Relaxed structures: Fm-3m SnTe(100) on R3m Ga3PO7(11-20)

3 cells of SnTe(100) on 2 of Ga3PO7(11-20), with [001] along [1-102]; the film is strained by +1.7% and +0.2% in the plane and +0.1% along its normal. The learned potential PET-MAD placed the film on the substrate, for up to three pairs of terminations. DFT then relaxed up to 6 Å on each side of the interface, with the rest of the substrate held and the rest of the film rigid, and the same atoms of each slab alone.

The interface (30 Ga, 70 O, 10 P, 21 Sn and 21 Te atoms), relaxed in r2SCAN+rVV10:
152
Lattice="-2.1013 6.041 0 -8.0555 -6.041 0 0 0 53.76" pbc="T T F"
O -9.889 -0.449 6.806
O -4.811 -0.449 6.806
O -5.527 -3.869 7.126
O -2.55 2.172 7.126
Ga -6.077 0.81 7.282
Ga -0.999 0.81 7.282
O -7.478 -2.268 7.574
O -4.5 3.773 7.574
P -6.623 -3.423 8.136
Ga -8.656 -0.84 8.135
Ga -3.578 -0.84 8.135
P -3.646 2.618 8.136
O -7.708 -4.534 8.428
O -4.731 1.507 8.428
O -7.094 0.136 8.649
O -2.016 0.136 8.649
O -6.046 -3.177 9.53
O -3.069 2.864 9.53
O -9.592 -0.974 9.819
O -4.514 -0.974 9.819
Ga -5.839 0.369 10.04
Ga -0.76 0.369 10.04
Ga -4.837 -2.581 10.806
Ga -1.86 3.46 10.806
O -8.68 -4.021 10.9
O -5.703 2.02 10.9
O -6.979 -0.543 11.168
O -1.901 -0.543 11.168
Ga -7.51 -3.8 12.373
O -5.889 -2.884 12.373
O -8.58 -1.952 12.373
O -3.501 -1.952 12.373
P -7.884 -0.54 12.373
P -2.805 -0.54 12.373
O -9.015 0.465 12.373
O -3.936 0.465 12.373
Ga -4.533 2.241 12.373
O -2.912 3.157 12.373
O -7.052 -0.502 13.636
O -1.974 -0.502 13.636
O -8.64 -4.032 13.871
Ga -4.822 -2.622 13.911
O -5.663 2.009 13.871
Ga -1.845 3.419 13.911
O -9.691 -1.011 14.82
O -4.612 -1.011 14.82
Ga -5.872 0.398 14.78
Ga -0.794 0.398 14.78
O -6.001 -3.523 15.054
O -3.024 2.518 15.054
O -7.529 -4.973 16.318
P -6.833 -3.56 16.318
O -7.964 -2.556 16.318
Ga -8.561 -0.78 16.318
Ga -3.482 -0.78 16.318
O -6.94 0.136 16.318
O -1.861 0.136 16.318
O -4.552 1.068 16.318
P -3.856 2.481 16.318
O -4.987 3.486 16.318
O -6.001 -3.523 17.581
O -3.024 2.518 17.581
O -9.691 -1.011 17.816
O -4.612 -1.011 17.816
Ga -5.872 0.398 17.856
Ga -0.794 0.398 17.856
Ga -4.822 -2.622 18.725
Ga -1.845 3.419 18.725
O -8.64 -4.032 18.765
O -5.663 2.009 18.765
O -7.052 -0.502 18.999
O -1.974 -0.502 18.999
Ga -7.51 -3.8 20.263
O -5.889 -2.884 20.263
O -8.58 -1.952 20.263
O -3.501 -1.952 20.263
P -7.884 -0.54 20.263
P -2.805 -0.54 20.263
O -9.015 0.465 20.263
O -3.936 0.465 20.263
Ga -4.533 2.241 20.263
O -2.912 3.157 20.263
O -7.037 -0.511 21.519
O -1.972 -0.506 21.533
O -8.656 -4.036 21.746
Ga -4.819 -2.632 21.792
O -5.645 2.013 21.762
Ga -1.863 3.404 21.817
Ga -5.84 0.381 22.626
O -9.711 -1.024 22.735
O -4.583 -1.031 22.713
Ga -0.8 0.405 22.668
O -6.047 -3.519 22.868
O -2.962 2.467 23.014
O -6.965 0.103 24.131
O -7.552 -4.91 24.187
P -6.771 -3.523 24.204
Ga -3.462 -0.868 24.227
Ga -8.584 -0.806 24.223
O -1.845 0.072 24.239
O -4.592 1.066 24.212
O -7.904 -2.521 24.298
P -3.782 2.442 24.3
O -4.908 3.458 24.296
O -5.826 -3.494 25.383
Ga -5.841 0.366 25.573
O -2.966 2.398 25.564
O -4.592 -0.997 25.685
Ga -0.722 0.521 25.669
O -9.554 -0.811 25.809
Sn -5.229 -2.389 27.226
Te -8.399 -3.986 27.737
Sn -3.375 1.733 27.836
Sn -9.257 -1.069 27.916
Te -6.563 0.72 27.944
Te -2.153 -1.519 27.976
Sn -2.16 -1.476 31.079
Te -3.265 1.481 31.096
Sn -8.123 -3.679 31.249
Te -5.263 -2.537 31.153
Te -9.361 -0.489 31.25
Sn -6.125 0.351 31.29
Te -8.287 -3.533 34.301
Sn -5.252 -2.526 34.301
Te -2.217 -1.519 34.301
Sn -9.338 -0.512 34.301
Te -6.303 0.495 34.301
Sn -3.267 1.502 34.301
Sn -8.287 -3.533 37.472
Te -5.252 -2.526 37.472
Sn -2.217 -1.519 37.472
Te -9.338 -0.512 37.472
Sn -6.303 0.495 37.472
Te -3.267 1.502 37.472
Te -8.287 -3.533 40.642
Sn -5.252 -2.526 40.642
Te -2.217 -1.519 40.642
Sn -9.338 -0.512 40.642
Te -6.303 0.495 40.642
Sn -3.267 1.502 40.642
Sn -8.295 -3.539 43.946
Te -5.269 -2.544 43.878
Sn -2.224 -1.525 43.946
Te -9.355 -0.53 43.878
Sn -6.31 0.488 43.946
Te -3.284 1.484 43.878
Sn -5.253 -2.509 46.858
Sn -9.339 -0.496 46.858
Sn -3.268 1.518 46.858
Te -8.294 -3.553 46.956
Te -2.224 -1.539 46.956
Te -6.31 0.474 46.956

The strained slab of Fm-3m SnTe(100) alone (21 Sn and 21 Te atoms), relaxed in r2SCAN+rVV10:
42
Lattice="-2.1013 6.041 0 -8.0555 -6.041 0 0 0 32" pbc="T T F"
Te -8.131 -3.615 6.524
Te -6.148 0.422 6.523
Te -4.163 4.446 6.519
Sn -5.297 -2.492 6.604
Sn -9.38 -0.478 6.602
Sn -3.31 1.538 6.603
Sn -8.214 -3.564 9.55
Sn -2.15 -1.547 9.55
Sn -6.232 0.461 9.547
Te -5.125 -2.591 9.596
Te -9.213 -0.576 9.598
Te -3.138 1.432 9.595
Te -8.214 -3.559 12.826
Sn -5.179 -2.552 12.826
Te -2.144 -1.545 12.826
Sn -9.265 -0.538 12.826
Te -6.23 0.469 12.826
Sn -3.194 1.476 12.826
Sn -8.214 -3.559 15.997
Te -5.179 -2.552 15.997
Sn -2.144 -1.545 15.997
Te -9.265 -0.538 15.997
Sn -6.23 0.469 15.997
Te -3.194 1.476 15.997
Te -8.214 -3.559 19.168
Sn -5.179 -2.552 19.168
Te -2.144 -1.545 19.168
Sn -9.265 -0.538 19.168
Te -6.23 0.469 19.168
Sn -3.194 1.476 19.168
Te -5.196 -2.57 22.403
Te -9.282 -0.556 22.403
Te -3.211 1.457 22.403
Sn -8.222 -3.565 22.471
Sn -2.151 -1.552 22.471
Sn -6.237 0.462 22.471
Sn -5.18 -2.535 25.383
Sn -9.266 -0.522 25.383
Sn -3.195 1.492 25.383
Te -8.221 -3.579 25.481
Te -2.151 -1.565 25.481
Te -6.237 0.448 25.481

The interface (30 Ga, 70 O, 10 P, 21 Sn and 21 Te atoms), relaxed in r2SCAN+rVV10:
152
Lattice="-2.1013 6.041 0 -8.0555 -6.041 0 0 0 53.76" pbc="T T F"
O -9.192 -0.883 6.647
O -4.114 -0.883 6.647
O -6.218 -3.358 6.991
O -3.241 2.683 6.991
Ga -4.708 -2.436 7.052
Ga -1.731 3.604 7.052
O -8.33 -2.74 8.24
O -5.353 3.301 8.24
P -7.002 -3.528 8.341
Ga -8.475 -0.499 8.342
Ga -3.397 -0.499 8.342
P -4.025 2.513 8.341
O -6.841 0.133 8.368
O -1.763 0.133 8.368
O -7.435 -4.962 8.468
O -4.458 1.079 8.468
O -6.146 -3.065 9.483
O -3.169 2.976 9.483
O -9.595 -0.989 9.833
O -4.516 -0.989 9.833
Ga -5.859 0.363 9.857
Ga -0.781 0.363 9.857
O -8.673 -4.024 10.791
Ga -4.802 -2.57 10.768
O -5.696 2.017 10.791
Ga -1.825 3.471 10.768
O -7.01 -0.51 11.064
O -1.932 -0.51 11.064
Ga -7.51 -3.8 12.293
O -5.889 -2.884 12.293
O -8.58 -1.952 12.293
O -3.501 -1.952 12.293
P -7.884 -0.54 12.293
P -2.805 -0.54 12.293
O -9.015 0.465 12.293
O -3.936 0.465 12.293
Ga -4.533 2.241 12.293
O -2.912 3.157 12.293
O -7.052 -0.502 13.556
O -1.974 -0.502 13.556
O -8.64 -4.032 13.791
Ga -4.822 -2.622 13.831
O -5.663 2.009 13.791
Ga -1.845 3.419 13.831
O -9.691 -1.011 14.74
O -4.612 -1.011 14.74
Ga -5.872 0.398 14.7
Ga -0.794 0.398 14.7
O -6.001 -3.523 14.975
O -3.024 2.518 14.975
O -7.529 -4.973 16.238
P -6.833 -3.56 16.238
O -7.964 -2.556 16.238
Ga -8.561 -0.78 16.238
Ga -3.482 -0.78 16.238
O -6.94 0.136 16.238
O -1.861 0.136 16.238
O -4.552 1.068 16.238
P -3.856 2.481 16.238
O -4.987 3.486 16.238
O -6.001 -3.523 17.501
O -3.024 2.518 17.501
O -9.691 -1.011 17.736
O -4.612 -1.011 17.736
Ga -5.872 0.398 17.776
Ga -0.794 0.398 17.776
Ga -4.822 -2.622 18.645
Ga -1.845 3.419 18.645
O -8.64 -4.032 18.685
O -5.663 2.009 18.685
O -7.052 -0.502 18.92
O -1.974 -0.502 18.92
Ga -7.51 -3.8 20.183
O -5.889 -2.884 20.183
O -8.58 -1.952 20.183
O -3.501 -1.952 20.183
P -7.884 -0.54 20.183
P -2.805 -0.54 20.183
O -9.015 0.465 20.183
O -3.936 0.465 20.183
Ga -4.533 2.241 20.183
O -2.912 3.157 20.183
O -7.032 -0.536 21.421
O -1.959 -0.494 21.453
O -8.639 -4.026 21.692
Ga -4.799 -2.591 21.716
O -5.706 1.994 21.654
Ga -1.821 3.465 21.687
O -4.592 -0.971 22.624
Ga -0.729 0.379 22.585
O -9.641 -1.009 22.685
Ga -6.001 0.379 22.674
O -3.212 2.919 22.842
O -5.936 -3.594 22.879
O -4.657 1.192 23.934
Ga -3.462 -0.343 23.995
O -1.853 0.604 24.045
O -8.037 -2.927 24.117
P -4.03 2.58 24.05
P -6.691 -3.727 24.177
O -6.888 -0.17 24.159
O -5.214 3.575 24.223
Ga -8.52 -0.856 24.252
O -7.262 -5.126 24.416
Ga -1.377 2.359 25.262
O -5.855 -3.25 25.388
O -3.243 2.577 25.357
O -9.426 -1.702 25.657
O -4.099 -0.661 25.737
Ga -4.223 -2.49 25.795
Te -1.065 1.312 27.642
Sn -1.922 4.537 27.633
Sn -4.026 0.122 27.73
Te -5.263 3.087 28.069
Te -7.137 -0.691 28.164
Sn -6.127 -3.85 28.344
Sn -7.233 -0.7 31.183
Te -6.163 -3.747 31.321
Te -4.164 0.265 31.32
Te -2.19 4.288 31.343
Sn -1.272 1.431 31.411
Sn -5.26 3.453 31.445
Sn -6.153 -3.741 34.468
Te -7.204 -0.721 34.468
Sn -4.168 0.286 34.468
Te -1.133 1.293 34.468
Te -5.219 3.307 34.468
Sn -2.184 4.313 34.468
Te -6.153 -3.741 37.639
Sn -7.204 -0.721 37.639
Te -4.168 0.286 37.639
Sn -1.133 1.293 37.639
Sn -5.219 3.307 37.639
Te -2.184 4.313 37.639
Sn -6.153 -3.741 40.809
Te -7.204 -0.721 40.809
Sn -4.168 0.286 40.809
Te -1.133 1.293 40.809
Te -5.219 3.307 40.809
Sn -2.184 4.313 40.809
Te -6.17 -3.76 44.045
Te -4.185 0.268 44.045
Te -2.2 4.295 44.045
Sn -7.211 -0.727 44.112
Sn -1.14 1.286 44.112
Sn -5.226 3.3 44.112
Sn -6.154 -3.725 47.025
Sn -4.169 0.302 47.025
Sn -2.185 4.33 47.025
Te -7.211 -0.741 47.122
Te -1.14 1.272 47.122
Te -5.226 3.286 47.122
